Relaxed structures from a DFT study of Hf in place of Zr at the 180° domain wall on (100) in polar orthorhombic (Pca21) Hf0.5Zr0.5O2

They can include metastable forms and reference structures, such as a clean host or a free molecule. Learned potentials proposed many of the starting structures, and made any amorphous part.

The defect with the wall at one place (Hf33O128Zr31), relaxed in r2SCAN+rVV10:
192
Lattice="5.0629 5.039 0 -5.0629 5.039 0 -0.0854 -0.0874 41.9046" pbc="T T T"
Hf -4.949 4.936 0.155
Hf 0.114 4.936 0.155
O -2.82 5.784 0.582
O 2.243 5.784 0.582
O -1.224 3.43 1.25
O -1.224 8.469 1.25
O 1.292 3.596 1.359
O 1.292 8.635 1.359
O -0.467 0.802 1.918
O -0.467 5.841 1.918
Zr -2.413 4.908 2.438
Zr 2.65 4.908 2.438
Hf 0.075 2.571 2.77
Hf 0.075 7.61 2.77
O -3.097 6.657 3.225
O 1.966 6.657 3.225
O -1.163 3.946 3.85
O 3.9 3.946 3.85
O -3.716 3.933 3.99
O 1.347 3.933 3.99
O -0.59 1.57 4.511
O -0.589 6.609 4.511
Zr -2.447 2.562 5.053
Zr -2.447 7.601 5.053
Hf 0.083 4.901 5.392
Hf 0.084 9.94 5.391
O -3.139 5.879 5.878
O 1.924 5.879 5.878
O -1.176 3.534 6.454
O -1.176 8.573 6.454
O 1.34 3.537 6.62
O 1.341 8.576 6.62
O -0.603 0.866 7.133
O -0.603 5.905 7.133
Zr -2.453 4.913 7.68
Zr 2.61 4.913 7.68
Hf 0.074 2.569 8.014
Hf 0.074 7.608 8.014
O -3.152 6.63 8.511
O 1.911 6.63 8.511
O -1.183 3.936 9.074
O 3.88 3.936 9.074
O -3.73 3.937 9.246
O 1.333 3.937 9.246
O -0.615 1.566 9.757
O -0.615 6.605 9.757
Zr -2.462 2.561 10.306
Zr -2.462 7.6 10.306
Hf 0.067 4.906 10.639
Hf 0.067 9.945 10.639
O -3.162 5.884 11.139
O 1.901 5.884 11.139
O -1.19 3.541 11.697
O -1.19 8.58 11.697
O 1.326 3.538 11.872
O 1.326 8.577 11.872
O -0.622 0.872 12.382
O -0.622 5.91 12.383
Zr -2.469 4.915 12.932
Zr 2.594 4.915 12.931
Hf 0.06 2.571 13.265
Hf 0.06 7.609 13.265
O -3.168 6.633 13.765
O 1.895 6.633 13.765
O -1.197 3.936 14.323
O 3.866 3.936 14.323
O -3.744 3.94 14.496
O 1.319 3.94 14.496
O -0.628 1.568 15.01
O -0.628 6.607 15.01
Zr -2.475 2.563 15.557
Zr -2.476 7.603 15.557
Hf 0.055 4.908 15.891
Hf 0.055 9.947 15.891
O -3.172 5.884 16.389
O 1.891 5.883 16.389
O -1.203 3.543 16.949
O -1.203 8.582 16.949
O 1.312 3.536 17.118
O 1.312 8.576 17.117
O -0.627 0.871 17.642
O -0.628 5.91 17.642
Zr -2.483 4.916 18.18
Zr 2.581 4.916 18.181
Hf 0.051 2.574 18.517
Hf 0.052 7.613 18.517
O -3.169 6.64 19.012
O 1.896 6.643 19.009
O -1.209 3.939 19.576
O 3.854 3.939 19.576
O -3.757 3.947 19.732
O 1.305 3.949 19.731
O -0.616 1.585 20.287
O -0.616 6.622 20.285
Zr -2.486 2.57 20.804
Zr 2.577 2.568 20.804
Hf -5.009 4.907 21.141
Hf 0.048 4.907 21.14
O -3.136 5.853 21.619
O 1.912 5.86 21.612
O -1.227 3.568 22.207
O -1.221 8.602 22.202
O 1.292 3.513 22.319
O 1.299 8.562 22.328
O -0.536 0.828 22.956
O -0.547 5.865 22.964
Hf -2.495 4.92 23.411
Zr 2.562 4.923 23.414
Hf 0.072 2.592 23.742
Hf 0.077 7.631 23.741
O -2.891 6.766 24.128
O 2.183 6.78 24.12
O -1.323 3.834 24.863
O 3.746 3.814 24.872
O 1.199 4.147 24.883
O -3.86 4.157 24.877
O 0.157 1.72 25.607
O 0.183 6.755 25.606
Zr 2.35 2.573 26.023
Zr 2.356 7.617 26.024
Hf -0.154 4.913 26.349
Hf 4.908 4.91 26.347
O -2.122 5.818 26.757
O 2.934 5.814 26.753
O 1.115 3.498 27.44
O 1.117 8.538 27.438
O -1.402 3.55 27.556
O -1.402 8.589 27.557
O 0.481 0.824 28.111
O 0.479 5.862 28.115
Zr -2.692 4.9 28.628
Zr 2.37 4.9 28.627
Hf -0.15 2.564 28.962
Hf -0.151 7.604 28.962
O -2.012 6.638 29.43
O 3.052 6.638 29.429
O -3.954 3.934 30.034
O 1.109 3.934 30.034
O -1.408 3.929 30.186
O 3.655 3.929 30.187
O 0.525 1.567 30.71
O 0.525 6.607 30.711
Zr -2.679 2.555 31.249
Zr 2.384 2.555 31.249
Hf -0.142 4.897 31.586
Hf 4.921 4.897 31.586
O -1.986 5.871 32.074
O 3.077 5.871 32.074
O 1.117 3.53 32.648
O 1.117 8.569 32.648
O -1.4 3.528 32.811
O -1.4 8.567 32.811
O 0.539 0.859 33.333
O 0.539 5.898 33.333
Zr -2.668 4.906 33.874
Zr 2.395 4.906 33.874
Hf -0.136 2.564 34.21
Hf -0.136 7.603 34.21
O -1.977 6.629 34.704
O 3.086 6.629 34.704
O -3.939 3.93 35.27
O 1.123 3.929 35.27
O -1.392 3.938 35.431
O 3.671 3.938 35.431
O 0.543 1.566 35.965
O 0.543 6.605 35.965
Zr -2.663 2.559 36.496
Zr 2.4 2.559 36.496
Hf -0.128 4.898 36.837
Hf -0.128 9.937 36.837
O -1.977 5.867 37.327
O 3.085 5.867 37.327
O 1.132 3.539 37.899
O 1.132 8.578 37.899
O -1.39 3.514 38.031
O -1.39 8.553 38.031
O 0.51 0.835 38.62
O 0.51 5.874 38.62
Zr -2.635 4.9 39.115
Zr 2.428 4.9 39.115
Hf -0.153 2.568 39.451
Hf -0.153 7.607 39.451
O -2.109 6.703 39.913
O 2.954 6.703 39.913
O -3.853 3.851 40.53
O 1.21 3.85 40.53
O -1.309 4.062 40.63
O 3.754 4.062 40.63
O 0.186 1.658 41.267
O 0.186 6.697 41.267
Zr -2.641 2.522 41.733
Zr 2.422 2.522 41.733

The defect with the wall at one place (Hf33O128Zr31), relaxed in r2SCAN+rVV10:
192
Lattice="5.0629 5.039 0 -5.0629 5.039 0 -0.0854 -0.0874 41.9046" pbc="T T T"
Hf -4.95 4.937 0.155
Hf 0.113 4.937 0.155
O -2.82 5.784 0.581
O 2.243 5.784 0.581
O -1.225 3.429 1.249
O -1.225 8.468 1.249
O 1.291 3.596 1.359
O 1.291 8.635 1.359
O -0.468 0.802 1.917
O -0.468 5.84 1.917
Zr -2.413 4.906 2.438
Zr 2.65 4.906 2.438
Hf 0.074 2.57 2.77
Hf 0.074 7.609 2.77
O -3.098 6.655 3.224
O 1.965 6.655 3.224
O -1.163 3.943 3.849
O 3.899 3.943 3.849
O -3.716 3.93 3.989
O 1.348 3.93 3.989
O -0.589 1.567 4.51
O -0.589 6.606 4.51
Zr -2.447 2.558 5.052
Zr -2.447 7.597 5.052
Hf 0.084 4.898 5.391
Hf 0.084 9.937 5.391
O -3.138 5.875 5.877
O 1.925 5.875 5.877
O -1.175 3.529 6.452
O -1.175 8.568 6.452
O 1.341 3.533 6.619
O 1.341 8.572 6.619
O -0.602 0.861 7.133
O -0.602 5.9 7.133
Zr -2.451 4.907 7.679
Zr 2.612 4.907 7.679
Hf 0.076 2.563 8.014
Hf 0.076 7.602 8.014
O -3.151 6.624 8.511
O 1.912 6.624 8.511
O -1.181 3.929 9.073
O 3.882 3.929 9.073
O -3.727 3.929 9.246
O 1.335 3.929 9.246
O -0.612 1.559 9.756
O -0.612 6.598 9.757
Zr -2.459 2.553 10.306
Zr -2.459 7.592 10.306
Hf 0.07 4.898 10.639
Hf 0.07 9.937 10.639
O -3.159 5.876 11.139
O 1.904 5.876 11.139
O -1.186 3.532 11.697
O -1.187 8.571 11.697
O 1.329 3.53 11.872
O 1.329 8.569 11.872
O -0.62 0.863 12.382
O -0.62 5.902 12.382
Zr -2.465 4.905 12.932
Zr 2.598 4.905 12.932
Hf 0.064 2.56 13.265
Hf 0.064 7.599 13.265
O -3.166 6.621 13.766
O 1.897 6.621 13.766
O -1.192 3.925 14.322
O 3.87 3.925 14.322
O -3.739 3.928 14.498
O 1.323 3.928 14.498
O -0.625 1.555 15.008
O -0.625 6.594 15.008
Zr -2.471 2.551 15.558
Zr -2.471 7.59 15.558
Hf 0.059 4.896 15.891
Hf 0.059 9.935 15.891
O -3.17 5.873 16.392
O 1.893 5.873 16.391
O -1.198 3.53 16.949
O -1.198 8.569 16.948
O 1.317 3.526 17.123
O 1.317 8.565 17.122
O -0.629 0.86 17.637
O -0.63 5.899 17.636
Zr -2.477 4.902 18.183
Zr 2.586 4.902 18.184
Hf 0.054 2.559 18.518
Hf 0.054 7.598 18.518
O -3.174 6.62 19.018
O 1.891 6.622 19.015
O -1.204 3.923 19.576
O 3.86 3.923 19.575
O -3.751 3.928 19.744
O 1.311 3.929 19.744
O -0.627 1.558 20.27
O -0.628 6.596 20.268
Zr -2.483 2.55 20.807
Zr -2.483 7.587 20.808
Hf 0.049 4.893 21.143
Hf 0.054 9.933 21.145
O -3.162 5.86 21.643
O 1.887 5.867 21.637
O -1.213 3.534 22.205
O -1.207 8.569 22.198
O 1.306 3.518 22.354
O 1.311 8.564 22.361
O -0.62 0.848 22.907
O -0.631 5.884 22.914
Hf -2.479 4.892 23.422
Zr 2.579 4.897 23.427
Hf 0.056 2.558 23.765
Hf 0.053 7.599 23.761
O -3.136 6.638 24.235
O 1.922 6.65 24.233
O -1.223 3.913 24.82
O 3.846 3.906 24.826
O 1.296 3.95 24.944
O -3.761 3.963 24.934
O -0.527 1.607 25.585
O -0.519 6.647 25.588
Zr -2.499 2.547 26.036
Zr -2.496 7.578 26.036
Hf -4.983 4.875 26.363
Hf 0.077 4.875 26.365
O -2.873 5.725 26.747
O 2.184 5.729 26.744
O 1.204 3.32 27.509
O -1.313 3.649 27.497
O 1.203 8.36 27.507
O -1.313 8.691 27.497
O 0.183 0.717 28.228
O 0.18 5.754 28.23
Zr 2.356 4.893 28.648
Zr -2.706 4.893 28.652
Hf -0.15 2.558 28.974
Hf -0.151 7.597 28.974
O -2.121 6.692 29.379
O 2.942 6.692 29.378
O -3.945 3.969 30.066
O 1.119 3.97 30.066
O -1.399 3.92 30.183
O 3.664 3.92 30.183
O 0.484 1.606 30.74
O 0.484 6.645 30.74
Zr -2.689 2.568 31.253
Zr 2.374 2.569 31.253
Hf -0.147 4.904 31.589
Hf 4.916 4.904 31.589
O -2.009 5.868 32.054
O 3.054 5.868 32.054
O 1.113 3.534 32.661
O 1.113 8.573 32.661
O -1.403 3.537 32.81
O -1.403 8.576 32.81
O 0.526 0.861 33.34
O 0.526 5.9 33.34
Zr -2.674 4.913 33.874
Zr 2.389 4.913 33.874
Hf -0.14 2.572 34.212
Hf -0.14 7.611 34.212
O -1.986 6.639 34.697
O 3.077 6.639 34.697
O -3.942 3.938 35.275
O 1.121 3.938 35.275
O -1.395 3.945 35.43
O 3.668 3.944 35.43
O 0.537 1.574 35.967
O 0.537 6.613 35.967
Zr -2.666 2.565 36.496
Zr 2.397 2.564 36.496
Hf -0.13 4.903 36.837
Hf -0.13 9.942 36.837
O -1.982 5.872 37.325
O 3.081 5.872 37.325
O 1.13 3.543 37.9
O 1.13 8.581 37.9
O -1.392 3.519 38.03
O -1.392 8.558 38.03
O 0.508 0.838 38.62
O 0.508 5.877 38.62
Zr -2.637 4.903 39.114
Zr 2.426 4.903 39.114
Hf -0.155 2.572 39.451
Hf -0.155 7.611 39.451
O -2.11 6.706 39.912
O 2.953 6.706 39.912
O -3.854 3.853 40.53
O 1.209 3.853 40.53
O -1.311 4.064 40.63
O 3.752 4.064 40.63
O 0.187 1.659 41.266
O 0.187 6.698 41.266
Zr -2.643 2.522 41.732
Zr 2.42 2.522 41.733

The defect with the wall at one place (Hf33O128Zr31), relaxed in r2SCAN+rVV10:
192
Lattice="5.0629 5.039 0 -5.0629 5.039 0 -0.0854 -0.0874 41.9046" pbc="T T T"
Hf -4.951 4.935 0.156
Hf 0.112 4.935 0.156
O -2.822 5.785 0.582
O 2.241 5.784 0.582
O -1.225 3.43 1.25
O -1.225 8.469 1.25
O 1.292 3.595 1.36
O 1.292 8.634 1.36
O -0.469 0.802 1.919
O -0.469 5.841 1.919
Zr -2.413 4.907 2.439
Zr 2.65 4.908 2.439
Hf 0.075 2.571 2.771
Hf 0.075 7.61 2.771
O -3.097 6.656 3.226
O 1.966 6.656 3.226
O -1.163 3.945 3.85
O 3.9 3.945 3.85
O -3.715 3.932 3.991
O 1.348 3.932 3.991
O -0.588 1.569 4.511
O -0.588 6.609 4.512
Zr -2.446 2.561 5.053
Zr -2.446 7.6 5.053
Hf 0.085 4.901 5.392
Hf 0.085 9.94 5.392
O -3.137 5.878 5.878
O 1.926 5.878 5.878
O -1.173 3.533 6.454
O -1.173 8.572 6.454
O 1.343 3.537 6.62
O 1.343 8.576 6.62
O -0.6 0.865 7.134
O -0.6 5.904 7.134
Zr -2.45 4.912 7.68
Zr 2.614 4.912 7.68
Hf 0.078 2.568 8.014
Hf 0.078 7.606 8.015
O -3.148 6.629 8.512
O 1.914 6.629 8.511
O -1.178 3.935 9.073
O 3.885 3.935 9.073
O -3.725 3.935 9.246
O 1.338 3.935 9.246
O -0.61 1.565 9.757
O -0.61 6.604 9.757
Zr -2.456 2.561 10.306
Zr -2.456 7.6 10.306
Hf 0.073 4.905 10.639
Hf 0.073 9.944 10.639
O -3.156 5.884 11.14
O 1.906 5.884 11.139
O -1.183 3.54 11.697
O -1.183 8.579 11.697
O 1.333 3.538 11.873
O 1.333 8.577 11.873
O -0.616 0.871 12.382
O -0.616 5.91 12.382
Zr -2.462 4.914 12.932
Zr 2.601 4.914 12.932
Hf 0.068 2.569 13.265
Hf 0.068 7.608 13.265
O -3.162 6.63 13.766
O 1.901 6.63 13.766
O -1.188 3.935 14.322
O 3.875 3.935 14.322
O -3.735 3.938 14.498
O 1.328 3.938 14.498
O -0.622 1.565 15.008
O -0.622 6.604 15.007
Zr -2.466 2.562 15.557
Zr -2.467 7.602 15.557
Hf 0.063 4.908 15.89
Hf 0.063 9.946 15.89
O -3.167 5.886 16.392
O 1.896 5.885 16.391
O -1.193 3.543 16.948
O -1.193 8.582 16.947
O 1.323 3.539 17.123
O 1.323 8.578 17.123
O -0.626 0.873 17.634
O -0.627 5.912 17.634
Zr -2.472 4.916 18.182
Zr 2.591 4.916 18.183
Hf 0.058 2.572 18.516
Hf 0.058 7.611 18.516
O -3.172 6.631 19.02
O 1.893 6.633 19.017
O -1.198 3.937 19.573
O 3.865 3.937 19.573
O -3.745 3.94 19.747
O 1.317 3.941 19.747
O -0.629 1.57 20.263
O -0.63 6.607 20.261
Zr -2.477 2.565 20.808
Zr -2.477 7.602 20.808
Hf -5.006 4.91 21.143
Hf 0.052 4.909 21.142
O -3.167 5.881 21.648
O 1.882 5.889 21.641
O -1.208 3.55 22.203
O -1.202 8.585 22.196
O 1.312 3.538 22.364
O 1.316 8.584 22.372
O -0.631 0.875 22.888
O -0.643 5.911 22.895
Hf -2.476 4.912 23.423
Zr 2.582 4.917 23.429
Hf 0.058 2.572 23.767
Hf 0.054 7.613 23.763
O -3.161 6.632 24.257
O 1.896 6.643 24.256
O -1.208 3.949 24.815
O 3.86 3.941 24.82
O 1.311 3.946 24.976
O -3.747 3.96 24.967
O -0.612 1.589 25.533
O -0.603 6.63 25.537
Zr -2.482 2.576 26.047
Zr -2.479 7.606 26.047
Hf -5.004 4.908 26.383
Hf 0.058 4.908 26.385
O -3.133 5.856 26.858
O 1.93 5.857 26.854
O -1.216 3.564 27.449
O -1.216 8.604 27.45
O 1.299 3.515 27.566
O 1.298 8.554 27.563
O -0.52 0.827 28.206
O -0.52 5.865 28.207
Zr -2.493 4.925 28.663
Zr 2.569 4.926 28.66
Hf 0.082 2.595 28.989
Hf 0.08 7.634 28.989
O -2.87 6.782 29.369
O 2.19 6.783 29.368
O -1.309 3.819 30.123
O 3.754 3.82 30.122
O -3.856 4.149 30.133
O 1.208 4.15 30.134
O 0.189 1.714 30.854
O 0.186 6.753 30.854
Zr -2.705 2.576 31.274
Zr 2.36 2.577 31.274
Hf -0.147 4.912 31.6
Hf 4.917 4.912 31.6
O -2.117 5.816 32.003
O 2.946 5.817 32.003
O 1.123 3.501 32.692
O 1.122 8.54 32.692
O -1.395 3.548 32.806
O -1.395 8.588 32.806
O 0.486 0.825 33.368
O 0.486 5.864 33.368
Zr -2.683 4.901 33.878
Zr 2.38 4.901 33.878
Hf -0.144 2.567 34.215
Hf -0.144 7.606 34.215
O -2.008 6.643 34.678
O 3.055 6.643 34.678
O -3.945 3.935 35.287
O 1.118 3.935 35.287
O -1.398 3.936 35.43
O 3.664 3.936 35.43
O 0.524 1.574 35.974
O 0.524 6.613 35.974
Zr -2.672 2.559 36.497
Zr 2.391 2.559 36.497
Hf -0.133 4.896 36.84
Hf -0.133 9.935 36.839
O -1.99 5.864 37.32
O 3.072 5.863 37.32
O 1.128 3.536 37.905
O 1.128 8.575 37.905
O -1.394 3.514 38.03
O -1.394 8.552 38.03
O 0.501 0.831 38.623
O 0.501 5.87 38.623
Zr -2.64 4.899 39.115
Zr 2.423 4.899 39.115
Hf -0.157 2.568 39.453
Hf -0.157 7.607 39.453
O -2.116 6.703 39.911
O 2.947 6.703 39.911
O 1.208 3.85 40.533
O -3.855 3.85 40.533
O -1.312 4.061 40.63
O 3.751 4.061 40.63
O 0.179 1.657 41.268
O 0.179 6.696 41.269
Zr -2.642 2.522 41.734
Zr 2.421 2.522 41.734
